Relaxed structures: I-42d CdSiAs2(110) on Pnma SrZnO2(101)

2 cells of CdSiAs2(110) on 2 of SrZnO2(101), with [1-1-1] along [010]; the film is strained by −2.7% and −4.4% in the plane and +3.2% along its normal. The learned potential PET-MAD placed the film on the substrate, for up to three pairs of terminations. DFT then relaxed up to 6 Å on each side of the interface, with the rest of the substrate held and the rest of the film rigid, and the same atoms of each slab alone.

The interface (44 As, 22 Cd, 64 O, 22 Si, 32 Sr and 32 Zn atoms), relaxed in r2SCAN+rVV10:
216
Lattice="-6.6658 0 0 -3.3329 -12.7135 0 0 0 57.6" pbc="T T F"
Zn -7.5 -5.378 6.853
Zn -4.167 -5.378 6.853
O -5.833 -4.453 7.236
O -2.5 -4.453 7.236
Sr -7.498 -11.981 7.389
Sr -4.165 -11.981 7.389
O -7.501 -7.136 7.415
O -4.168 -7.136 7.415
O -9.165 -10.104 7.732
O -5.832 -10.104 7.732
Zn -7.498 -8.973 7.826
Zn -4.165 -8.973 7.826
O -5.833 -0.959 7.755
O -2.5 -0.959 7.755
Sr -4.167 -2.807 8.384
Sr -0.834 -2.807 8.384
Sr -5.833 -6.665 9.2
Sr -2.5 -6.665 9.2
Zn -5.832 -0.498 9.713
Zn -2.499 -0.498 9.713
O -7.499 -12.152 9.909
O -4.166 -12.152 9.909
O -7.501 -8.464 9.886
O -4.168 -8.464 9.886
O -7.499 -4.969 10.237
O -4.166 -4.969 10.237
O -5.834 -2.299 10.373
O -2.501 -2.299 10.373
Sr -9.166 -10.282 10.473
Sr -5.833 -10.282 10.473
Zn -5.832 -4.217 10.96
Zn -2.499 -4.217 10.96
Zn -7.499 -7.971 11.758
Zn -4.166 -7.971 11.758
Sr -4.166 -1.899 12.284
Sr -0.833 -1.899 12.284
O -7.499 -9.902 12.366
O -4.166 -9.902 12.366
O -5.833 -7.211 12.506
O -2.5 -7.211 12.506
O -5.833 -3.809 12.882
O -2.5 -3.809 12.882
O -5.833 -0.041 12.922
O -2.5 -0.041 12.922
Zn -7.499 -11.703 13.1
Zn -4.166 -11.703 13.1
Sr -7.499 -5.606 13.64
Sr -4.166 -5.606 13.64
Sr -5.833 -9.269 14.264
Sr -2.5 -9.269 14.264
Zn -5.833 -3.172 14.804
Zn -2.5 -3.172 14.804
O -7.499 -11.067 15.022
O -4.166 -11.067 15.022
O -4.166 -2.121 14.982
O -0.833 -2.121 14.982
O -7.499 -7.665 15.398
O -4.166 -7.665 15.398
O -5.833 -4.974 15.538
O -2.5 -4.974 15.538
Sr -5.833 -0.263 15.62
Sr -2.5 -0.263 15.62
Zn -5.833 -6.905 16.146
Zn -2.5 -6.905 16.146
Zn -7.499 -10.608 16.913
Zn -4.166 -10.608 16.913
Sr -7.499 -4.537 17.439
Sr -4.166 -4.537 17.439
O -7.499 -12.539 17.521
O -4.166 -12.539 17.521
O -9.165 -9.849 17.661
O -5.833 -9.849 17.661
O -5.833 -6.447 18.037
O -2.5 -6.447 18.037
O -5.833 -2.679 18.077
O -2.5 -2.679 18.077
Zn -4.166 -1.628 18.256
Zn -0.833 -1.628 18.256
Sr -7.499 -8.244 18.795
Sr -4.166 -8.244 18.795
Sr -9.165 -11.907 19.419
Sr -5.833 -11.907 19.419
Zn -5.833 -5.81 19.959
Zn -2.5 -5.81 19.959
O -7.499 -4.759 20.137
O -4.166 -4.759 20.137
O -4.166 -0.991 20.178
O -0.833 -0.991 20.178
O -7.499 -10.303 20.553
O -4.166 -10.303 20.553
O -5.833 -7.612 20.693
O -2.5 -7.612 20.693
Sr -5.833 -2.901 20.775
Sr -2.5 -2.901 20.775
Zn -5.829 -9.535 21.302
Zn -2.503 -9.535 21.287
Zn -4.167 -0.53 22.068
Zn -0.833 -0.531 22.07
Sr -7.496 -7.17 22.573
Sr -4.169 -7.159 22.561
O -4.165 -2.439 22.681
O -0.836 -2.44 22.676
O -9.166 -12.454 22.781
O -5.832 -12.462 22.788
O -5.834 -5.297 23.131
O -2.497 -5.327 23.148
O -5.811 -9.078 23.216
O -2.518 -9.064 23.177
Zn -4.153 -4.251 23.36
Zn -7.512 -4.248 23.355
Sr -4.166 -10.862 23.887
Sr -7.49 -10.849 23.858
Sr -5.832 -1.907 24.612
Sr -2.504 -1.872 24.627
Zn -2.541 -8.41 25.093
Zn -5.799 -8.43 25.165
O -7.504 -7.355 25.201
O -4.17 -7.31 25.26
O -7.519 -3.719 25.284
O -4.142 -3.734 25.282
O -0.826 -0.097 25.559
Sr -5.839 -5.382 25.717
O -4.194 -0.17 25.674
O -9.039 -10.214 25.771
Sr -2.487 -5.417 25.76
O -6.031 -10.219 25.946
Zn -9.182 -12.068 26.23
Zn -5.826 -12.075 26.425
Cd -7.562 -9.648 27.483
As -7.191 -7.068 28.157
As -2.135 -0.757 28.412
As -3.301 -10.399 28.712
As -5.038 -4.086 28.743
Si -3.569 -12.615 29.23
Si -5.333 -6.374 29.219
Cd -2.62 -3.17 29.173
As -3.754 -7.289 30.64
Cd -7.88 -6.6 30.718
As -5.458 -0.884 30.717
Cd -6.36 -12.559 30.806
As -6.298 -9.976 30.831
Si -3.97 -9.617 30.851
Si -5.643 -3.206 30.862
As -1.154 -3.978 31.134
As -2.83 -10.206 32.823
As -4.513 -3.892 32.809
Si -7.229 -9.63 32.956
Cd -4.718 -6.476 32.997
Si -2.294 -3.226 33.026
As -2.225 -0.902 33.136
Cd -6.434 -0.049 33.058
As -7.181 -7.313 33.18
As -6.337 -10.456 34.969
As -1.337 -4.099 34.969
Cd -3.898 -9.612 35.148
Cd -5.565 -3.255 35.148
Si -8.086 -6.405 35.154
Si -3.087 -0.048 35.154
As -3.648 -7.046 35.334
As -5.314 -0.689 35.334
As -6.986 -7.052 37.121
As -1.986 -0.695 37.121
Cd -7.235 -9.616 37.309
Si -4.759 -6.412 37.3
Cd -2.236 -3.259 37.309
Si -6.425 -0.055 37.3
As -3.008 -10.462 37.486
As -4.675 -4.105 37.486
As -3.837 -7.278 39.275
As -5.504 -0.921 39.275
Si -3.92 -9.583 39.46
Cd -8.064 -6.433 39.454
Si -5.586 -3.226 39.46
Cd -3.065 -0.076 39.454
As -6.148 -10.225 39.64
As -1.148 -3.868 39.64
As -2.82 -10.23 41.427
As -4.486 -3.874 41.427
Si -7.258 -9.59 41.606
Cd -4.736 -6.437 41.615
Si -2.259 -3.234 41.606
Cd -6.402 -0.081 41.615
As -7.175 -7.283 41.792
As -2.175 -0.927 41.792
As -6.337 -10.456 43.581
As -1.337 -4.099 43.581
Cd -3.898 -9.612 43.76
Si -8.086 -6.405 43.766
Cd -5.565 -3.255 43.76
Si -3.087 -0.048 43.766
As -3.648 -7.046 43.946
As -5.314 -0.689 43.946
As -7.001 -7.036 45.767
As -2.002 -0.679 45.767
Cd -7.255 -9.62 45.885
Si -4.771 -6.386 45.879
Cd -2.256 -3.263 45.885
Si -6.438 -0.029 45.879
As -3.042 -10.439 46.102
As -4.709 -4.082 46.102
As -3.805 -7.277 47.797
As -5.472 -0.92 47.797
Si -3.975 -9.575 48.102
Si -5.641 -3.218 48.102
As -6.217 -10.266 48.221
Cd -8.009 -6.53 48.235
As -1.217 -3.909 48.221
Cd -3.01 -0.173 48.235
Cd -3.378 -12.566 49.804
Si -7.534 -9.119 49.755
Cd -5.044 -6.209 49.804
Si -2.535 -2.763 49.755
As -2.996 -9.974 50.205
As -4.663 -3.617 50.205
As -7.244 -7.16 50.779
As -2.245 -0.803 50.779

The strained slab of I-42d CdSiAs2(110) alone (44 As, 22 Cd and 22 Si atoms), relaxed in r2SCAN+rVV10:
88
Lattice="-6.6658 0 0 -3.3329 -12.7135 0 0 0 35.84" pbc="T T F"
As -7.109 -6.688 6.57
As -2.109 -0.334 6.57
As -3.318 -10.044 7.175
As -4.984 -3.685 7.173
Cd -7.551 -9.057 7.549
Cd -2.55 -2.703 7.547
Si -3.611 -12.314 7.627
Si -5.278 -5.955 7.626
Cd -6.277 -12.5 9.103
Cd -7.943 -6.143 9.104
As -3.81 -6.895 9.154
As -5.476 -0.538 9.155
Si -3.945 -9.228 9.284
Si -5.611 -2.872 9.284
As -6.152 -9.935 9.56
As -1.152 -3.579 9.56
As -2.852 -9.888 11.266
As -4.517 -3.532 11.265
Cd -9.759 -12.459 11.504
Si -7.287 -9.274 11.486
Cd -4.759 -6.103 11.503
Si -2.287 -2.917 11.485
As -7.219 -6.956 11.593
As -2.22 -0.598 11.593
As -6.346 -10.147 13.429
As -1.346 -3.79 13.429
Si -6.428 -12.452 13.614
Cd -3.907 -9.302 13.608
Si -8.095 -6.095 13.614
Cd -5.573 -2.945 13.608
As -3.657 -6.737 13.794
As -5.323 -0.38 13.794
As -6.995 -6.743 15.582
As -1.995 -0.386 15.582
Si -9.767 -12.459 15.761
Cd -7.244 -9.306 15.77
Si -4.767 -6.103 15.761
Cd -2.245 -2.949 15.77
As -3.017 -10.152 15.946
As -4.684 -3.796 15.946
As -3.846 -6.968 17.735
As -5.512 -0.611 17.735
Cd -6.407 -12.48 17.914
Si -3.929 -9.274 17.92
Cd -8.073 -6.124 17.914
Si -5.595 -2.917 17.92
As -6.157 -9.915 18.1
As -1.157 -3.558 18.1
As -2.829 -9.921 19.887
As -4.495 -3.564 19.887
Cd -9.744 -12.485 20.076
Si -7.267 -9.281 20.067
Cd -4.744 -6.128 20.076
Si -2.268 -2.924 20.067
As -7.183 -6.974 20.252
As -2.184 -0.617 20.252
As -6.346 -10.147 22.041
As -1.346 -3.79 22.041
Si -6.428 -12.452 22.226
Cd -3.907 -9.302 22.22
Si -8.095 -6.095 22.226
Cd -5.573 -2.945 22.22
As -3.657 -6.737 22.406
As -5.323 -0.38 22.406
As -7.01 -6.726 24.228
As -2.01 -0.369 24.228
Si -9.779 -12.433 24.339
Cd -7.264 -9.31 24.345
Si -4.78 -6.077 24.339
Cd -2.265 -2.953 24.345
As -3.051 -10.13 24.562
As -4.718 -3.773 24.562
As -3.814 -6.967 26.258
As -5.481 -0.611 26.258
Si -3.983 -9.265 26.562
Si -5.65 -2.909 26.562
Cd -6.351 -12.577 26.695
As -6.226 -9.956 26.682
Cd -8.018 -6.221 26.695
As -1.226 -3.599 26.682
Si -7.543 -8.81 28.215
Si -2.544 -2.453 28.215
Cd -3.387 -12.257 28.265
Cd -5.053 -5.9 28.265
As -3.005 -9.664 28.665
As -4.671 -3.308 28.665
As -7.253 -6.85 29.239
As -2.254 -0.493 29.239

The interface (44 As, 22 Cd, 64 O, 22 Si, 32 Sr and 32 Zn atoms), relaxed in r2SCAN+rVV10:
216
Lattice="-6.6658 0 0 -3.3329 -12.7135 0 0 0 57.6" pbc="T T F"
Sr -5.832 -4.034 6.966
Sr -2.499 -4.034 6.966
Zn -9.164 -10.532 7.115
Zn -5.831 -10.532 7.115
O -7.498 -9.488 7.139
O -4.165 -9.488 7.139
O -7.5 -5.764 7.175
O -4.167 -5.764 7.175
Sr -5.833 -7.651 7.716
Sr -2.5 -7.651 7.716
O -4.167 -2.413 7.699
O -0.834 -2.413 7.699
O -9.168 -12.218 7.822
O -5.835 -12.218 7.822
Zn -5.834 -1.371 8.116
Zn -2.501 -1.371 8.116
Zn -7.499 -5.418 9.118
Zn -4.167 -5.418 9.118
Sr -7.5 -11.968 9.609
Sr -4.167 -11.968 9.609
O -7.502 -7.275 9.662
O -4.169 -7.275 9.662
O -5.833 -4.584 9.701
O -2.5 -4.584 9.701
O -9.165 -10.067 10.237
O -5.832 -10.067 10.237
O -5.834 -1.155 10.153
O -2.501 -1.155 10.153
Zn -7.498 -9.071 10.373
Zn -4.165 -9.071 10.373
Sr -4.167 -2.894 10.824
Sr -0.834 -2.894 10.824
Sr -5.833 -6.657 11.578
Sr -2.5 -6.657 11.578
Zn -5.833 -0.535 12.076
Zn -2.5 -0.535 12.076
O -7.499 -12.197 12.254
O -4.166 -12.197 12.254
O -7.499 -8.429 12.295
O -4.166 -8.429 12.295
O -7.499 -5.027 12.67
O -4.166 -5.027 12.67
O -5.833 -2.336 12.81
O -2.5 -2.336 12.81
Sr -9.165 -10.338 12.892
Sr -5.833 -10.338 12.892
Zn -5.833 -4.267 13.419
Zn -2.5 -4.267 13.419
Zn -7.499 -7.971 14.185
Zn -4.166 -7.971 14.185
Sr -4.166 -1.899 14.712
Sr -0.833 -1.899 14.712
O -7.499 -9.902 14.794
O -4.166 -9.902 14.794
O -5.833 -7.211 14.934
O -2.5 -7.211 14.934
O -5.833 -3.809 15.309
O -2.5 -3.809 15.309
O -5.833 -0.041 15.35
O -2.5 -0.041 15.35
Zn -7.499 -11.703 15.528
Zn -4.166 -11.703 15.528
Sr -7.499 -5.606 16.067
Sr -4.166 -5.606 16.067
Sr -5.833 -9.269 16.692
Sr -2.5 -9.269 16.692
Zn -5.833 -3.172 17.232
Zn -2.5 -3.172 17.232
O -7.499 -11.067 17.45
O -4.166 -11.067 17.45
O -4.166 -2.121 17.41
O -0.833 -2.121 17.41
O -7.499 -7.665 17.826
O -4.166 -7.665 17.826
O -5.833 -4.974 17.966
O -2.5 -4.974 17.966
Sr -5.833 -0.263 18.048
Sr -2.5 -0.263 18.048
Zn -5.833 -6.905 18.574
Zn -2.5 -6.905 18.574
Zn -7.499 -10.608 19.341
Zn -4.166 -10.608 19.341
O -7.499 -12.539 19.949
O -4.166 -12.539 19.949
Sr -7.499 -4.537 19.867
Sr -4.166 -4.537 19.867
O -9.165 -9.849 20.089
O -5.833 -9.849 20.089
O -5.833 -6.447 20.465
O -2.5 -6.447 20.465
O -5.833 -2.679 20.505
O -2.5 -2.679 20.505
Zn -4.166 -1.628 20.683
Zn -0.833 -1.628 20.683
Sr -7.491 -8.23 21.163
Sr -4.167 -8.23 21.155
Sr -9.162 -11.988 21.939
Sr -5.829 -11.977 21.939
Zn -2.49 -5.791 22.338
Zn -5.83 -5.794 22.362
O -7.498 -4.795 22.519
O -4.154 -4.806 22.55
O -4.163 -1.026 22.629
O -0.827 -1.02 22.609
O -7.494 -10.269 23.03
O -4.15 -10.264 23.005
O -5.83 -7.576 23.099
O -2.488 -7.545 23.139
Sr -2.492 -2.902 23.13
Sr -5.822 -2.939 23.188
Zn -5.814 -9.452 23.631
Zn -2.497 -9.435 23.589
Zn -0.829 -0.775 24.631
Zn -4.154 -0.786 24.662
O -0.857 -2.674 24.92
O -9.17 -12.447 25.031
O -5.813 -12.435 25.021
Sr -7.458 -7.162 25.026
Sr -4.19 -7.186 24.993
O -4.117 -2.667 24.99
O -2.494 -9.011 25.531
O -5.8 -9.063 25.553
O -5.808 -5.312 25.577
Sr -7.491 -10.835 25.755
Zn -4.151 -4.288 25.824
Sr -4.167 -10.826 25.89
Zn -7.423 -4.222 25.948
O -2.473 -5.4 26.132
As -9.007 -8.97 27.93
As -7.316 -2.66 28
Cd -2.612 -6.265 28.254
As -5.249 -5.723 28.581
As -6.894 -11.992 28.667
Si -5.505 -3.468 29.05
Cd -1.171 -0.345 29.016
Si -7.256 -9.708 29.188
As -5.547 -8.834 30.509
Cd -1.45 -3.409 30.544
As -3.973 -2.538 30.52
Cd -3.006 -9.564 30.555
Si -5.799 -6.525 30.712
Si -4.191 -0.221 30.722
As -8.095 -6.005 30.776
As -9.719 -12.183 30.966
As -6.408 -12.21 32.665
As -4.721 -5.851 32.686
Cd -6.569 -9.611 32.827
Si -2.486 -6.486 32.827
Cd -4.959 -3.283 32.877
Si -0.855 -0.157 32.882
As -2.385 -8.799 33.03
As -0.77 -2.476 32.983
As -3.218 -12 34.817
As -1.551 -5.644 34.817
Si -3.3 -9.695 35.001
Cd -5.778 -6.488 34.995
Si -1.634 -3.338 35.001
Cd -4.112 -0.132 34.995
As -5.528 -9.054 35.181
As -3.862 -2.697 35.181
As -8.866 -9.048 36.968
As -7.2 -2.691 36.968
Si -6.639 -9.688 37.148
Si -4.972 -3.331 37.148
Cd -2.45 -6.484 37.157
Cd -0.783 -0.127 37.157
As -6.555 -11.995 37.334
As -4.889 -5.638 37.334
As -5.717 -8.822 39.122
As -4.051 -2.465 39.122
Cd -3.279 -9.667 39.301
Si -5.8 -6.517 39.307
Cd -1.612 -3.31 39.301
Si -4.134 -0.16 39.307
As -9.694 -12.232 39.487
As -8.028 -5.875 39.487
As -6.366 -12.226 41.275
As -4.7 -5.869 41.275
Cd -6.616 -9.662 41.463
Si -2.473 -6.509 41.453
Cd -4.949 -3.306 41.463
Si -0.806 -0.153 41.453
As -2.389 -8.816 41.639
As -0.722 -2.46 41.639
As -3.218 -12 43.428
As -1.551 -5.644 43.428
Si -3.3 -9.695 43.613
Cd -5.778 -6.488 43.607
Si -1.634 -3.338 43.613
Cd -4.112 -0.132 43.607
As -5.528 -9.054 43.793
As -3.862 -2.697 43.793
As -8.881 -9.064 45.615
As -7.215 -2.707 45.615
Si -6.651 -9.714 45.726
Cd -2.47 -6.48 45.732
Si -4.985 -3.357 45.726
Cd -0.803 -0.123 45.732
As -6.589 -12.017 45.95
As -4.923 -5.66 45.95
As -5.686 -8.823 47.645
As -4.019 -2.466 47.645
Si -5.855 -6.525 47.949
Si -4.189 -0.168 47.949
As -9.763 -12.191 48.069
Cd -3.223 -9.57 48.082
As -8.097 -5.834 48.069
Cd -1.557 -3.213 48.082
Si -2.749 -6.981 49.602
Si -1.082 -0.624 49.602
Cd -6.925 -9.89 49.652
Cd -5.258 -3.534 49.652
As -6.543 -12.483 50.052
As -4.877 -6.126 50.052
As -2.459 -8.94 50.627
As -0.792 -2.583 50.627
